Relaxed structures: Pm-3m BaNbO3(110) on P63/mmc MnSb(10-10)

1 cell of BaNbO3(110) on 1 of MnSb(10-10), with [001] along [1-210]; the film is strained by +0.9% and −0.3% in the plane and +0.0% along its normal. The learned potential PET-MAD placed the film on the substrate, for up to three pairs of terminations. DFT then relaxed up to 6 Å on each side of the interface, with the rest of the substrate held and the rest of the film rigid, and the same atoms of each slab alone.

The interface (4 Ba, 8 Mn, 4 Nb, 12 O and 8 Sb atoms), relaxed in r2SCAN+rVV10:
36
Lattice="4.1246 0 0 0 5.7632 0 0 0 38.4" pbc="T T F"
Sb 0 1.441 6.758
Mn 2.062 0 7.949
Mn 2.062 2.882 7.949
Sb 0 4.322 9.139
Sb 2.062 1.441 10.33
Mn 0 0 11.521
Mn 0 2.882 11.521
Sb 2.062 4.322 12.711
Sb 0 1.441 13.902
Mn 2.061 0.022 15.108
Mn 2.06 2.894 15.057
Sb 4.121 4.271 16.216
Sb 2.051 1.588 17.508
Mn 4.111 0.05 18.382
Mn 4.114 2.888 19.024
Sb 2.046 4.642 19.622
O 0.035 2.282 21.028
Ba 2.114 0.92 22.302
Nb 0.056 3.639 22.346
O 2.118 3.71 22.554
O 0.053 5.261 23.663
O 0.054 2.366 23.837
O 2.115 0.84 25.197
Nb 0.053 0.855 25.205
Ba 2.116 3.75 25.235
O 0.052 2.279 26.642
O 0.052 5.161 26.642
Ba 2.114 0.864 28.104
Nb 0.053 3.724 28.101
O 2.114 3.72 28.101
O 0.052 5.25 29.417
O 0.049 2.354 29.593
Nb 0.055 0.657 30.989
O 2.112 0.843 30.951
Ba 2.12 3.663 31.111
O 0.053 5.047 32.19

The strained slab of Pm-3m BaNbO3(110) alone (4 Ba, 4 Nb and 12 O atoms), relaxed in r2SCAN+rVV10:
20
Lattice="4.1246 0 0 0 5.7632 0 0 0 25.6" pbc="T T F"
O 0.008 1.648 7.296
Ba 2.072 0.276 8.364
Nb 0.012 3.032 8.486
O 2.07 3.244 8.506
O 0.008 4.739 9.833
O 0.006 1.892 10.062
Nb 0.008 0.318 11.345
O 2.07 0.313 11.325
Ba 2.071 3.221 11.375
O 0.008 1.745 12.796
O 0.008 4.627 12.796
Ba 2.07 0.33 14.258
Nb 0.009 3.191 14.255
O 2.07 3.186 14.255
O 0.008 4.717 15.571
O 0.005 1.82 15.748
Nb 0.011 0.124 17.143
O 2.068 0.31 17.105
Ba 2.076 3.13 17.265
O 0.009 4.513 18.344
